Relaxed structures: amorphous SiO2/HfO2 with an oxide layer of 75% Po and 25% Sr

Each slab has the added oxide between SiO2 below and HfO2 above. Learned potentials melted, quenched and relaxed it. DFT then relaxed only its middle, for up to 12 steps.

A slab (Hf24O110Po6Si24Sr2), relaxed in r2SCAN:
166
Lattice="10.5 0 0 0 10.5 0 0 0 30" pbc="T T F"
O 9.98 6.447 5.382
O 8.835 9.25 5.403
O 1.002 4.284 5.728
O 8.344 1.584 5.809
Si 9.176 7.733 6.02
O 3.7 4.014 6.145
O 8.813 4.104 6.123
O 4.013 0.08 6.184
O 2.123 1.965 6.249
Si 10.143 5.045 6.222
O 7.734 7.048 6.213
O 5.351 8.254 6.176
Si 8.335 0.041 6.331
O 6.27 3.27 6.394
Si 7.845 2.907 6.645
Si 2.203 3.553 6.554
O 1.362 9.98 6.607
O 6.756 10.362 6.671
Si 2.582 0.539 6.836
O 5.545 5.747 6.764
Si 5.262 9.753 6.8
Si 6.294 7.138 6.893
Si 5.084 4.227 6.962
O 10.095 8.07 7.317
O 9.394 0.018 7.587
Si 0.196 9.522 7.673
O 10.331 5.324 7.825
O 1.98 3.914 8.142
O 7.871 2.614 8.26
O 2.798 0.661 8.435
O 6.611 7.559 8.441
O 4.989 9.603 8.387
O 4.756 4.007 8.531
Si 0.583 4.335 8.871
O 10.26 2.956 9.044
O 0.914 9.46 9.121
Si 5.559 8.426 9.312
Si 8.668 2.895 9.625
O 4.299 7.47 9.579
Si 2.01 10.499 9.73
Si 5.748 4.043 9.927
O 7.432 3.986 10.094
O 0.308 5.052 10.295
O 1.171 1.129 10.538
O 2.617 5.759 10.563
O 6.242 9.005 10.644
O 5.244 2.735 10.746
O 5.254 5.367 10.748
O 8.995 1.851 10.835
Si 4.044 6.446 10.79
O 2.914 9.701 10.832
Si 1.219 5.79 11.397
Si 10.341 1.147 11.516
O 0.642 7.249 11.856
O 9.938 10.128 11.946
O 6.588 0.811 11.986
O 3.783 7.406 12.088
Si 6.196 9.753 12.07
Si 5.717 2.168 12.188
Si 3.341 8.982 12.249
O 1.396 4.892 12.713
O 4.717 9.687 12.729
O 0.345 2.017 12.789
Po 2.411 2.987 13.047
O 6.71 3.204 13.002
O 4.467 1.897 13.133
O 7.209 9.064 13.098
O 6.488 6.456 13.184
Po 0.02 8.588 13.289
O 2.226 9.067 13.415
O 3.957 4.594 13.454
O 8.907 7.348 13.905
Si 7.315 7.632 13.897
Po 5.876 4.658 14.239
O 1.549 3.515 14.765
Sr 2.34 5.951 14.845
O 2.873 1.085 14.966
Po 9.269 2.285 14.972
Sr 5.406 1.047 15.352
O 6.685 7.898 15.388
O 0.85 7.778 15.493
O 7.932 3.744 15.59
O 8.129 0.858 15.794
O 4.407 9.194 15.768
O 0.328 0.558 15.907
O 5 3.401 15.893
O 4.496 6.488 16.05
Po 2.381 10.01 16.035
Si 5.309 7.917 16.276
O 9.884 5.861 16.645
Po 1.777 2.708 16.72
O 10.149 3.027 16.731
Si 10.497 7.327 16.83
O 2.573 4.568 17.025
O 9.34 8.426 17.057
Hf 4.625 4.74 17.316
Hf 9.433 10.351 17.297
Hf 8.515 4.654 17.369
O 6.613 5.34 17.394
O 3.298 0.697 17.525
O 5.688 8.143 17.838
O 1.065 7.263 18.095
O 0.49 10.146 18.508
O 8.13 0.461 18.635
O 1.653 2.536 18.909
O 4.606 3.303 18.865
O 8.406 3.338 18.942
O 4.612 5.938 19.051
O 8.353 6.018 19.087
Hf 6.484 6.772 19.132
Hf 3.616 1.485 19.345
O 5.216 0.366 19.766
Hf 1.332 6.794 19.992
Hf 8.298 1.556 20.212
O 0.022 5.253 20.154
O 2.732 0.032 20.429
O 2.584 5.204 20.429
Hf 1.223 3.67 20.476
Hf 4.537 4.482 20.495
Hf 8.34 4.561 20.539
Hf 4.523 9.229 20.54
Hf 0.76 9.887 20.46
O 6.435 5.309 20.673
O 6.151 8.059 20.718
O 2.901 7.954 20.839
O 10.483 8.033 20.791
O 9.797 0.453 20.973
O 6.794 2.681 20.99
O 3.139 2.786 20.992
O 9.827 2.946 20.973
O 1.234 4.048 22.588
O 4.732 4.047 22.591
O 8.237 4.051 22.594
O 1.239 9.297 22.601
O 4.748 9.3 22.599
O 8.243 9.302 22.604
O 1.239 1.523 22.782
O 4.739 1.524 22.789
O 8.239 1.528 22.795
O 1.239 6.776 22.787
O 4.739 6.777 22.786
O 8.238 6.778 22.794
Hf 2.988 2.642 23.073
Hf 6.488 2.642 23.08
Hf 9.99 2.643 23.076
Hf 2.989 7.893 23.081
Hf 6.49 7.894 23.085
Hf 9.99 7.896 23.086
Hf 1.241 0.061 24.178
Hf 4.74 0.059 24.18
Hf 8.24 0.06 24.185
Hf 1.236 5.306 24.171
Hf 4.735 5.307 24.173
Hf 8.237 5.308 24.178
O 2.985 4.017 24.541
O 6.486 4.017 24.547
O 9.988 4.019 24.545
O 2.987 1.21 24.604
O 6.487 1.21 24.609
O 9.994 1.211 24.606
O 2.987 6.457 24.602
O 6.484 6.456 24.609
O 9.989 6.458 24.606
O 2.992 9.268 24.55
O 6.491 9.27 24.555
O 9.991 9.269 24.558

A slab (Hf24O110Po6Si24Sr2), relaxed in r2SCAN:
166
Lattice="10.5 0 0 0 10.5 0 0 0 29" pbc="T T F"
O 6.786 10.088 5.005
O 1.712 0.873 5.133
O 9.535 0.22 5.21
O 4.285 0.281 5.198
O 4.627 8.132 5.264
O 4.343 5.45 5.511
O 7.779 2.079 5.564
O 3.583 2.873 5.556
O 2.183 6.984 5.579
Si 5.308 9.598 5.615
Si 8.001 0.454 5.742
Si 3.167 1.306 5.765
Si 0.483 0.132 5.944
O 9.868 6.897 5.889
Si 3.774 6.914 5.976
O 8.024 4.979 6.155
O 0.832 9.074 6.218
Si 4.42 4.039 6.339
Si 0.841 7.464 6.367
Si 7.532 3.424 6.488
O 5.934 3.531 6.546
Si 8.569 6.41 6.778
O 7.524 7.674 7.02
O 5.565 9.463 7.212
O 7.997 10.326 7.272
O 0.487 0.898 7.391
O 3.092 1.121 7.371
O 3.866 6.94 7.62
O 8.294 2.97 7.839
Si 7.041 9.083 7.774
O 3.903 4.361 7.853
O 1.005 6.893 7.891
Si 1.804 0.98 8.336
O 9.058 6.115 8.289
Si 3.947 5.738 8.727
Si 10.335 6.798 9.065
O 1.802 10.085 9.192
O 5.493 5.732 9.304
O 1.87 2.187 9.447
Si 7.961 2.623 9.367
O 6.891 8.758 9.35
O 6.953 1.369 9.605
O 10.316 8.35 9.683
O 2.859 6.013 9.848
O 4.406 2.256 10.014
O 7.139 3.821 10.033
O 9.401 2.441 10.099
Si 1.045 9.239 10.334
O 4.976 10.285 10.262
O 10.36 5.884 10.406
Si 5.587 1.26 10.488
Si 6.442 5.184 10.487
Si 5.809 8.92 10.601
Si 2.924 2.328 10.698
O 4.626 7.789 10.652
O 7.692 6.105 10.979
Si 3.211 7.125 10.996
O 2.068 8.236 11.092
O 2.978 3.704 11.577
Si 9.209 5.809 11.597
O 0.454 10.15 11.553
O 2.63 1.103 11.745
Si 9.536 2.663 11.701
O 5.461 4.816 11.729
O 6.516 9.035 11.994
O 5.738 1.494 12.101
O 9.249 4.223 12.101
O 8.329 1.782 12.325
O 0.47 2.242 12.312
O 3.251 6.198 12.317
Si 3.97 4.729 12.358
Sr 8.727 9.089 12.614
Si 1.026 0.716 12.752
O 9.495 6.746 12.833
Po 4.125 0.153 13.41
Po 6.977 2.345 13.722
O 10.248 0.364 13.848
O 2.141 0.301 13.934
O 4.269 4.384 13.895
O 4.696 1.793 14.487
O 7.263 0.622 14.649
Po 9.947 4.44 14.79
O 8.809 2.667 14.96
Po 3.437 7.471 15.085
O 8.458 8.959 15.088
O 4.303 9.599 15.252
Hf 9.228 0.348 15.516
Po 3.527 3.455 15.619
O 8.496 5.635 15.641
O 0.495 6.257 15.731
O 0.818 3.599 16.139
O 3.108 5.491 16.071
Hf 9.352 7.53 16.126
O 5.143 7.419 16.294
O 0.06 9.287 16.328
O 5.287 3.446 16.627
Po 5.837 9.326 16.863
Sr 6.492 5.636 17.193
O 9.942 1.173 17.294
Hf 1.369 5.617 17.429
O 7.888 7.744 17.548
O 4.835 0.636 17.632
O 7.537 0.595 17.6
O 7.694 3.633 17.811
O 2.614 3.753 17.778
O 2.041 0.533 17.862
O 2.405 7.463 17.87
Hf 6.284 2.155 18.007
Hf 0.897 2.373 18.037
O 10.434 7.234 18.033
Hf 1.163 9.102 17.96
O 0.109 4.308 18.438
O 4.947 8.74 18.683
O 4.793 5.691 19.066
Hf 8.809 0.527 19.211
Hf 3.512 0.625 19.253
Hf 8.854 7.82 19.311
O 10.161 9.46 19.254
O 4.835 2.422 19.406
Hf 8.897 3.763 19.359
Hf 3.671 4.101 19.442
Hf 3.699 7.396 19.377
O 8.863 5.794 19.482
O 10.093 2.118 19.621
O 7.481 2.121 19.807
O 2.286 2.235 19.795
O 2.289 5.697 19.785
O 7.411 5.876 19.77
O 2.503 9.296 19.777
O 7.642 9.375 19.845
O 3.442 0.517 21.462
O 8.691 0.515 21.46
O 3.442 4.02 21.463
O 8.693 4.016 21.459
O 3.442 7.519 21.461
O 8.691 7.515 21.459
O 0.914 0.518 21.657
O 6.163 0.516 21.655
O 0.913 4.016 21.658
O 6.164 4.016 21.656
O 0.914 7.518 21.656
O 6.163 7.516 21.655
Hf 2.026 2.267 21.946
Hf 7.276 2.266 21.942
Hf 2.027 5.769 21.945
Hf 7.277 5.766 21.942
Hf 2.028 9.268 21.944
Hf 7.276 9.267 21.942
Hf 4.69 0.515 23.046
Hf 9.94 0.515 23.046
Hf 4.691 4.016 23.047
Hf 9.939 4.016 23.045
Hf 4.69 7.515 23.045
Hf 9.939 7.515 23.045
O 3.393 2.269 23.42
O 8.642 2.269 23.417
O 3.393 5.773 23.421
O 8.643 5.768 23.418
O 3.393 9.269 23.421
O 8.642 9.267 23.417
O 0.584 2.265 23.469
O 5.835 2.266 23.468
O 0.583 5.766 23.467
O 5.835 5.765 23.467
O 0.584 9.266 23.469
O 5.836 9.265 23.465

A slab (Hf24O110Po6Si24Sr2), relaxed in r2SCAN:
166
Lattice="10.5 0 0 0 10.5 0 0 0 29" pbc="T T F"
O 10.209 9.089 5.109
O 7.659 10.104 5.099
O 9.969 1.146 5.196
O 5.818 1.536 5.214
O 5.078 9.391 5.174
O 4.571 6.675 5.29
O 2.568 8.235 5.309
O 1.618 2.688 5.459
Si 9.177 10.267 5.629
Si 6.171 0 5.675
O 4.926 4.071 5.661
O 2.42 5.132 5.7
O 7.561 3.459 5.848
Si 4.148 8.184 5.763
Si 1.2 8.951 5.823
O 1.77 10.483 5.835
Si 0.911 1.338 5.965
Si 6.017 2.934 6.053
Si 4.015 5.354 6.078
Si 1.333 4.062 6.294
O 10.188 4.301 6.301
Si 8.727 3.839 6.938
O 0.701 8.116 7.127
O 6.209 0.022 7.305
O 9.097 10.41 7.269
O 4.386 8.223 7.386
O 0.667 1.459 7.565
O 5.759 2.565 7.624
O 4.184 5.686 7.687
O 1.819 3.884 7.815
O 8.077 5.046 7.799
O 8.884 2.545 7.911
Si 9.695 1.157 8.155
Si 5.887 1.155 8.415
Si 4.749 7.035 8.446
O 6.361 6.863 8.656
Si 0.97 7.788 8.662
O 1.301 6.231 8.845
O 4.453 0.994 9.091
Si 7.412 5.707 9.111
O 2.227 8.75 9.058
Si 1.761 4.716 9.19
O 7.034 1.032 9.545
O 9.59 0.733 9.723
O 10.335 8.255 9.736
O 8.52 6.541 9.902
O 4.092 7.227 9.907
O 3.147 4.714 10.026
O 6.815 4.58 10.126
O 0.654 4.058 10.171
Si 8.162 0.331 10.436
Si 3.153 8.475 10.352
O 8.026 9.21 10.473
O 2.458 1.01 10.624
Si 9.005 7.893 10.594
Si 4.087 0.757 10.65
O 4.224 9.586 10.799
Si 3.429 4.787 11.623
O 2.055 8.454 11.56
Si 0.749 3.664 11.743
Si 6.527 4.534 11.738
O 5.039 1.305 11.755
Po 1.169 0.376 12.027
O 8.102 0.823 11.982
O 0.242 2.158 11.969
O 4.937 4.348 11.961
O 9.156 7.58 12.19
O 2.315 3.753 12.263
O 7.073 5.91 12.361
O 3.149 6.172 12.385
O 7.275 3.318 12.532
O 10.331 4.646 12.609
Sr 5.575 9.738 12.987
Si 7.764 1.905 13.171
Si 7.971 6.968 13.257
O 2.529 0.867 13.385
Po 1.74 7.446 13.368
O 7.044 8.106 13.823
O 9.083 2.291 14.043
O 3.432 8.372 14.014
O 0.967 9.364 14.119
O 6.795 1.146 14.243
Hf 9.563 4.267 14.427
O 8.741 6.075 14.394
Po 2.892 4.193 15.073
Hf 2.567 10.208 15.075
O 0.814 4.067 15.2
O 2.39 6.217 15.239
O 4.667 10.355 15.323
O 4.774 5.277 15.561
Po 4.164 7.186 15.996
Sr 9.675 1.144 16.174
O 1.815 1.179 16.214
Po 6.115 0.813 16.309
O 8.573 3.7 16.272
O 2.505 8.752 16.519
O 7.699 10.03 16.655
O 2.851 3.915 17.02
Po 7.376 4.906 17.392
O 5.756 7.089 17.841
O 3.211 6.675 17.87
O 8.415 7.007 17.921
O 5.538 10.033 17.929
O 6.167 3.342 17.968
O 0.404 10.229 18.001
Hf 1.842 1.536 18.194
O 0.62 3.259 18.154
O 0.706 6.737 18.166
Hf 7.129 8.57 18.191
Hf 1.901 5.029 18.422
Hf 1.941 8.521 18.43
O 2.83 10.377 18.773
O 8.834 1.532 19.027
O 3.423 2.323 18.968
O 8.637 4.752 19.071
Hf 4.632 6.681 19.55
Hf 9.724 6.833 19.479
Hf 9.8 3.183 19.63
Hf 4.971 3.304 19.606
O 8.568 8.813 19.578
Hf 9.819 10.379 19.646
O 3.437 4.945 19.674
Hf 4.585 10.183 19.68
O 3.424 8.31 19.818
O 5.95 8.54 20.021
O 5.705 1.443 20.136
O 0.709 1.498 20.101
O 0.536 5.03 20.081
O 5.945 5.128 20.102
O 0.563 8.506 20.062
O 4.711 3.268 21.738
O 9.961 3.266 21.734
O 4.714 6.767 21.737
O 9.966 6.769 21.737
O 4.714 10.27 21.739
O 9.964 10.271 21.737
O 1.989 3.268 21.936
O 7.24 3.267 21.934
O 1.993 6.766 21.935
O 7.242 6.767 21.932
O 1.992 10.268 21.935
O 7.241 10.268 21.941
Hf 0.878 1.517 22.22
Hf 6.129 1.517 22.224
Hf 0.879 5.017 22.221
Hf 6.128 5.017 22.221
Hf 0.881 8.517 22.221
Hf 6.13 8.517 22.223
Hf 3.464 3.267 23.325
Hf 8.716 3.266 23.322
Hf 3.466 6.766 23.324
Hf 8.715 6.766 23.322
Hf 3.466 10.267 23.324
Hf 8.718 10.266 23.325
O 2.321 1.518 23.747
O 4.762 1.519 23.696
O 7.572 1.519 23.749
O 10.014 1.518 23.694
O 2.32 5.018 23.75
O 4.762 5.016 23.694
O 7.57 5.017 23.745
O 10.011 5.017 23.692
O 2.322 8.518 23.746
O 4.763 8.515 23.695
O 7.572 8.514 23.749
O 10.013 8.519 23.693

A slab (Hf24O110Po6Si24Sr2), relaxed in r2SCAN:
166
Lattice="10.5 0 0 0 10.5 0 0 0 30" pbc="T T F"
O 7.376 3.233 5.241
O 6.539 0.26 5.65
Si 7.037 1.801 6.027
O 9.09 5.178 6.142
O 6.461 5.6 6.196
Si 7.638 4.477 6.282
O 8.537 1.467 6.554
O 10.352 9.984 6.611
O 4.227 7.091 6.655
O 6.605 8.215 6.714
O 0.634 2.072 6.835
O 5.668 2.308 6.766
O 10.481 7.232 6.87
Si 6.073 9.755 6.866
Si 5.798 6.813 7.025
O 4.453 9.65 7.003
Si 9.944 0.983 7.141
O 2.06 8.692 7.136
O 3.15 3.108 7.232
O 0.946 4.693 7.243
Si 10.15 5.696 7.267
Si 0.469 8.68 7.387
Si 3.575 8.362 7.473
Si 1.544 3.213 7.573
O 7.687 3.846 7.78
Si 4.573 2.698 7.892
O 6.627 10.364 8.282
O 5.784 6.479 8.632
O 9.738 0.863 8.742
O 4.537 1.378 8.848
O 5.279 3.87 8.807
O 9.519 5.755 8.76
O 0.088 8.867 8.969
O 3.736 7.984 9.062
O 1.504 2.949 9.16
Si 6.876 3.673 9.165
Si 5.978 0.838 9.414
O 6.965 2.11 9.634
Si 4.882 7.097 9.798
Si 10.184 10.262 9.818
O 7.578 4.645 10.213
Si 9.198 4.922 10.176
O 9.898 3.442 10.357
Si 0.732 2.486 10.506
O 0.711 0.795 10.617
O 4.143 6.023 10.714
O 5.845 8.015 10.703
O 5.805 0.11 10.832
O 9.05 9.865 10.876
O 9.469 5.84 11.471
Si 5.954 9.258 11.698
O 1.526 2.811 11.857
Si 3.724 6.063 12.283
Si 8.724 9.994 12.482
O 3.167 4.613 12.604
O 2.687 7.292 12.559
O 7.282 9.183 12.601
Po 2.712 9.356 12.569
O 4.779 9.285 12.822
O 8.479 0.968 13.035
O 3.711 1.919 13.022
Si 2.614 3.15 13.007
Si 9.108 5.514 13.051
O 5.065 6.33 13.168
O 9.871 9.143 13.247
O 5.903 3.7 13.258
O 9.57 4.03 13.377
O 7.52 5.778 13.382
Si 6.08 5.187 13.821
O 9.842 6.629 13.946
Po 5.551 1.816 14.111
O 2.543 9.596 14.423
O 1.98 3.319 14.457
Si 9.697 8.119 14.544
Po 9.478 2.234 14.604
Sr 6.032 8.221 15.162
O 8.336 8.437 15.335
O 5.787 5.364 15.386
O 1.64 5.777 15.37
O 0.394 8.385 15.594
O 5.452 0.146 15.679
O 4.713 2.658 15.688
Si 1.711 4.204 15.794
Po 2.286 7.535 16.098
O 0.265 3.631 16.309
O 9.894 1.045 16.649
O 2.324 1.128 16.798
O 2.895 3.985 16.861
Po 8.424 4.997 17.028
Hf 4.393 1.046 17.144
Hf 4.885 4.496 17.092
O 6.786 3.496 17.176
O 3.87 6.495 17.228
O 2.792 10.298 17.229
Sr 9.554 9.29 17.438
O 9.731 6.463 17.629
O 6.854 6.187 17.664
Po 0.538 1.913 17.992
O 1.619 7.626 17.973
O 4.867 2.683 18.376
O 8.784 3.642 18.602
O 5.464 0.264 18.72
Hf 6.917 2.153 18.726
O 0.877 0.122 18.897
O 8.286 0.657 19.014
O 4.855 5.222 19.125
O 1.5 5.239 19.196
Hf 3.111 6.614 19.256
Hf 10.461 6.729 19.484
Hf 6.498 6.71 19.621
O 8.461 6.035 19.805
O 4.634 7.885 19.761
O 9.805 8.61 19.844
O 7.01 8.566 20.171
O 6.799 3.144 20.418
O 1.734 7.735 20.366
Hf 5.123 9.753 20.469
O 10.321 3.056 20.603
Hf 1.332 9.675 20.621
Hf 8.442 9.984 20.634
O 3.154 2.931 20.687
Hf 8.672 4.238 20.682
Hf 4.814 3.998 20.759
Hf 1.525 4.059 20.823
O 3.223 10.378 20.977
O 6.65 0.383 21.232
O 3.286 5.498 21.159
O 10.356 5.547 21.23
O 6.443 5.552 21.232
O 10.22 0.245 21.296
O 1.456 4.336 22.844
O 4.95 4.337 22.843
O 8.453 4.341 22.838
O 1.451 9.587 22.841
O 4.959 9.588 22.839
O 8.45 9.589 22.841
O 1.452 1.612 23.041
O 4.956 1.612 23.035
O 8.454 1.617 23.026
O 1.456 6.862 23.037
O 4.953 6.864 23.033
O 8.453 6.864 23.034
Hf 3.203 0.499 23.324
Hf 6.706 0.497 23.323
Hf 10.201 0.499 23.325
Hf 3.204 5.747 23.329
Hf 6.702 5.749 23.324
Hf 10.203 5.75 23.324
Hf 1.453 3.085 24.428
Hf 4.955 3.081 24.426
Hf 8.453 3.083 24.42
Hf 1.454 8.333 24.424
Hf 4.955 8.333 24.424
Hf 8.452 8.334 24.425
O 6.708 1.932 24.849
O 3.203 4.375 24.802
O 6.702 4.374 24.794
O 10.202 4.377 24.796
O 3.204 9.626 24.793
O 6.703 9.625 24.799
O 10.198 9.626 24.797
O 3.205 1.934 24.852
O 10.198 1.935 24.851
O 3.205 7.185 24.852
O 6.702 7.183 24.851
O 10.203 7.185 24.85

A slab (Hf24O110Po6Si24Sr2), relaxed in r2SCAN:
166
Lattice="10.5 0 0 0 10.5 0 0 0 30" pbc="T T F"
O 6.931 1.698 5.402
O 6.355 4.455 5.631
O 7.755 9.486 5.626
O 8.863 3.273 5.751
O 6.727 7.056 5.901
Si 7.271 3.165 6.046
O 9.401 7.14 5.989
Si 6.895 0.259 6.203
O 0.881 2.665 6.239
O 5.298 10.439 6.205
O 4.234 6.1 6.316
Si 8.002 7.991 6.288
Si 5.842 5.8 6.447
O 1.516 6.285 6.455
O 3.029 1.208 6.824
O 3.01 3.944 6.846
Si 10.006 3.238 6.888
Si 2.876 5.554 7.04
Si 10.464 6.344 6.995
Si 2.219 2.569 7.158
O 10.113 4.796 7.334
Si 4.367 0.51 7.409
O 7.133 3.147 7.658
O 7.339 0.576 7.762
O 8.03 8.326 7.872
O 6.109 5.636 8.034
O 9.803 2.257 8.206
O 5.075 1.674 8.312
O 10.271 7.116 8.419
O 4.183 9.731 8.371
Si 6.678 1.872 8.529
O 2.779 5.827 8.639
O 1.797 2.549 8.738
Si 8.895 7.682 9.077
Si 0.349 2.75 9.434
Si 6.256 6.333 9.482
O 5.451 7.725 9.528
Si 4.42 8.957 9.742
O 0.622 4.331 9.839
O 7.85 6.614 9.775
Si 2.079 5.09 9.943
O 7.14 2.138 10.042
O 9.413 8.803 10.126
O 2.983 8.392 10.189
O 3.253 4.108 10.5
O 5.668 5.339 10.641
O 10.47 1.958 10.772
O 4.964 10.037 10.801
O 1.788 6.208 11.062
Si 4.576 4.369 11.394
Si 2.325 7.683 11.462
Si 6.728 2.235 11.61
O 5.234 2.91 11.665
Si 9.947 8.809 11.67
O 1.992 0.725 11.88
O 1.019 8.472 11.929
Si 0.421 1.119 12.094
O 6.732 0.761 12.231
O 9.896 10.362 12.224
Si 5.682 10.038 12.264
O 9.177 7.615 12.404
O 6.409 8.631 12.37
O 7.723 3.098 12.535
O 3.435 7.53 12.622
O 4.099 4.984 12.805
Po 7.147 6.905 13.125
O 4.549 10.423 13.38
O 0.533 2.061 13.456
Po 3.038 1.264 13.58
Si 3.831 6.351 13.699
Si 7.705 3.378 14.18
Sr 10.302 6.246 14.244
O 7.957 4.982 14.302
O 5.297 6.688 14.343
O 2.097 10.395 14.613
O 2.604 6.211 14.733
O 8.171 7.509 14.689
O 8.982 2.636 14.869
O 6.681 9.81 14.873
Si 0.085 2.584 15.002
O 6.393 2.898 14.968
O 0.768 4.04 15.281
Po 5.664 0.75 16.022
O 0.509 1.516 16.136
O 3.434 1.92 16.147
Po 8.23 9.231 16.068
Sr 6.277 5.392 16.314
Hf 1.896 5.357 16.537
Hf 2.198 0.313 16.648
O 0.392 6.725 16.564
O 4.072 9.838 16.663
O 3.865 4.757 16.757
O 7.109 7.832 16.903
O 7.366 0.461 17.072
Hf 3.873 3.053 17.906
O 1.657 9.294 17.927
Po 4.06 8.112 18.046
O 1.848 3.964 18.09
O 5.853 3.858 18.203
O 9.101 8.964 18.304
O 5.372 1.414 18.38
O 8.895 3.728 18.363
O 2.126 6.494 18.441
O 2.325 1.31 18.468
O 5.629 6.528 18.565
O 9.035 6.477 18.633
Hf 0.312 7.624 18.611
O 5.754 9.105 18.588
Po 0.189 2.513 18.684
O 8.967 1.224 18.803
Hf 7.261 2.457 18.885
Hf 7.37 7.753 18.973
O 3.789 3.853 19.813
O 3.635 9.043 19.831
Hf 9.016 5.04 20.04
Hf 5.497 5.072 20.016
Hf 2.136 5.157 20.012
Hf 2.067 10.387 19.986
Hf 5.479 10.485 20.05
O 0.388 9.075 20.15
Hf 9.16 10.185 20.059
O 0.302 3.883 20.208
O 7.267 3.857 20.326
O 0.395 1.134 20.45
O 0.368 6.388 20.4
O 7.438 9.177 20.365
O 7.085 1.208 20.481
O 7.29 6.36 20.516
O 3.789 0.958 20.589
O 3.811 6.259 20.557
O 2.048 5.211 22.161
O 5.554 5.213 22.158
O 9.057 5.206 22.159
O 2.053 10.462 22.163
O 5.556 10.463 22.162
O 9.052 10.456 22.16
O 5.553 2.489 22.349
O 5.553 7.739 22.35
O 2.054 2.487 22.351
O 9.053 2.482 22.355
O 2.054 7.737 22.352
O 9.055 7.733 22.352
Hf 0.304 1.368 22.644
Hf 3.803 1.372 22.644
Hf 7.302 1.369 22.645
Hf 0.303 6.617 22.645
Hf 3.802 6.623 22.641
Hf 7.303 6.62 22.64
Hf 2.053 3.955 23.743
Hf 5.554 3.956 23.74
Hf 9.054 3.954 23.743
Hf 2.054 9.204 23.744
Hf 5.554 9.205 23.743
Hf 9.053 9.203 23.743
O 0.301 5.244 24.12
O 3.802 5.247 24.111
O 7.303 5.247 24.111
O 0.301 10.494 24.115
O 3.804 10.497 24.114
O 7.304 10.496 24.119
O 0.305 2.803 24.17
O 3.804 2.806 24.169
O 7.3 2.806 24.17
O 0.304 8.053 24.171
O 3.805 8.055 24.171
O 7.302 8.054 24.166
